Relaxed surfaces of Ca2ZrPbO6 (R3)

Miller indices refer to the conventional cell with roughly a = 5.6 Å, c = 15.3 Å. A slab's termination, or an adsorbate's site, needn't be the most stable one. Unless it was free, the lattice is the bulk crystal's, which may come from another functional.

A (0001) slab (6 Ca, 18 O, 3 Pb and 3 Zr atoms), relaxed in r2SCAN with the first 12 atoms held:
30
Lattice="5.6518 0 0 -2.8259 4.8946 0 0 0 29.4548" pbc="T T F"
Ca 0 0 11.765
Ca 0 3.263 12.6
O 1.69 0.182 13.506
O 4.649 1.372 13.506
O 2.139 3.34 13.506
Zr 2.826 1.632 14.412
Pb 0 0 15.008
O 3.722 0.275 15.896
O 1.203 1.534 15.896
O 3.553 3.086 15.896
Ca 0 3.263 16.855
Ca 2.826 1.632 17.689
Ca 0 0 7.857
O 2.106 0.02 8.407
O 4.581 1.813 8.407
O 1.791 3.061 8.407
Zr 0 3.263 9.374
Pb 2.826 1.632 9.759
O 0.921 1.88 10.78
O -1.658 3.157 10.78
O 0.737 4.752 10.78
O -0.704 1.675 18.636
O 1.727 3.448 18.636
O -1.024 4.667 18.636
Zr 0 0 19.682
Pb 0 3.263 20.032
O 0.735 1.526 21.019
O -1.872 3.495 21.019
O 1.137 4.769 21.019
Ca 2.826 1.632 21.606

A (01-12) slab (6 Ca, 18 O, 3 Pb and 3 Zr atoms), relaxed in r2SCAN with the first 10 atoms held:
30
Lattice="5.6518 0 0 0 6.0459 0 0 0 25.8775" pbc="T T F"
O 3.553 1.277 11.631
O 4.649 4.386 11.783
Ca 0 2.18 11.999
Zr 2.826 5.288 12.054
O 1.69 3.743 12.785
O 1.203 0.439 12.938
Pb 0 4.91 13.749
Ca 2.826 2.001 13.823
O 3.722 5.806 13.997
O 4.965 2.806 14.247
O 0.748 3.82 7.563
O 1.794 0.897 7.717
Ca 2.731 4.845 7.857
Zr 0.19 2.026 8.092
O 4.527 0.368 8.56
O 4.016 3.111 8.769
Pb 2.918 1.466 9.58
Ca 5.63 4.724 9.662
O 0.915 2.339 9.954
O 2.175 5.412 10.112
O 1.819 1.717 15.831
O 0.693 4.69 15.765
Ca 2.859 5.526 16.129
Zr 0.021 2.622 16.186
O 4.577 1.044 16.92
O 4.009 3.767 17.173
Pb 2.765 2.161 17.784
O 0.962 3.248 18.022
Ca 0.117 5.37 17.952
O 2.152 0.282 18.336

A (10-14) slab (8 Ca, 24 O, 4 Pb and 4 Zr atoms), relaxed in r2SCAN with the first 18 atoms held:
40
Lattice="5.6518 0 0 0 8.2762 0 0 0 26.7665" pbc="T T F"
O 0.896 3.359 11.294
O 4.965 7.748 11.294
Zr 0 1.376 11.631
Ca 0 5.452 11.711
Ca 2.826 7.251 12.056
Pb 2.826 3.03 12.163
O 1.823 1.024 12.504
O 3.553 5.002 12.575
O 4.516 1.962 13.236
O 1.203 6.226 13.53
O 2.139 3.331 14.304
O 3.722 7.219 14.304
Zr 2.826 5.236 14.641
Ca 2.826 1.035 14.721
Ca 0 2.835 15.066
Pb 0 6.889 15.174
O 4.649 4.883 15.514
O 0.727 0.585 15.586
O 1.181 6.72 7.635
O 2.236 3.854 8.371
O 3.625 7.802 8.396
Zr 2.664 5.798 8.701
Ca 2.748 1.583 8.787
Ca 0.108 3.513 9.136
Pb 5.552 7.429 9.097
O 0.653 1.188 9.487
O 4.624 5.433 9.453
O 1.694 6.264 10.349
O 4.027 2.36 10.51
O 1.675 5.845 16.251
O 4.058 1.846 16.463
O 0.925 2.839 17.327
O 4.99 7.145 17.418
Zr 5.647 0.86 17.681
Ca 5.494 4.797 17.664
Ca 2.843 6.76 18.009
Pb 2.881 2.479 18.162
O 1.838 0.491 18.421
O 3.368 4.525 18.473
O 4.485 1.522 19.15

A (10-17) slab (12 Ca, 36 O, 6 Pb and 6 Zr atoms), relaxed in r2SCAN with the first 24 atoms held:
60
Lattice="5.6518 0 0 -2.8259 12.5036 0 0 0 27.7157" pbc="T T F"
O 1.823 0.779 11.752
Ca 0 11.187 11.81
Ca 2.826 9.357 11.908
O 3.722 7.225 12.007
O 4.516 1.866 12.236
Zr 2.826 5.382 12.811
O 2.139 3.452 12.943
Pb 0 7.115 12.93
O 0.727 9.128 12.855
O -1.623 10.546 13.487
O -1.003 5.25 13.744
Ca 0 3.154 13.802
Ca 2.826 1.324 13.9
O 0.896 11.696 14
O 1.69 6.337 14.228
O 0.727 1.095 14.848
Zr 0 9.852 14.804
O -0.687 7.923 14.935
Pb 2.826 11.586 14.923
O 4.029 2.513 15.48
O 1.823 9.72 15.736
Ca 2.826 7.625 15.794
Ca 0 5.795 15.892
O 0.896 3.663 15.992
O -1.603 9.476 7.665
O 0.881 10.693 8.094
Ca 2.851 0.19 8.192
O 0.783 0.046 8.865
Zr -0.106 8.885 8.915
Pb 2.804 10.559 8.934
O -0.525 6.917 9.044
O 3.957 1.578 9.502
O 1.844 8.739 9.763
Ca 2.986 6.821 9.878
O 0.934 2.816 10.04
Ca -0.022 4.88 10.035
O -1.086 9.756 10.394
Zr 0.009 0.952 10.679
O 3.519 4.677 10.78
O 2.149 11.495 10.919
Pb 2.825 2.615 10.981
O 1.221 6.066 11.492
O -1.158 10.831 16.214
Zr 0 1.853 16.772
O 3.561 5.556 16.861
O 2.163 12.375 17.031
Pb 2.823 3.527 17.056
O 1.198 7.084 17.372
O 1.819 1.641 17.671
Ca 0.01 12.131 17.666
Ca 2.648 10.183 17.834
O 3.74 8.234 17.939
O 4.607 2.847 18.215
O 0.522 10.16 18.715
Zr 2.774 6.429 18.784
O 2.053 4.514 18.93
Pb 0.021 8.109 18.867
Ca -0.052 4.343 19.497
O -1.04 6.295 19.64
O 1.621 7.436 20.063
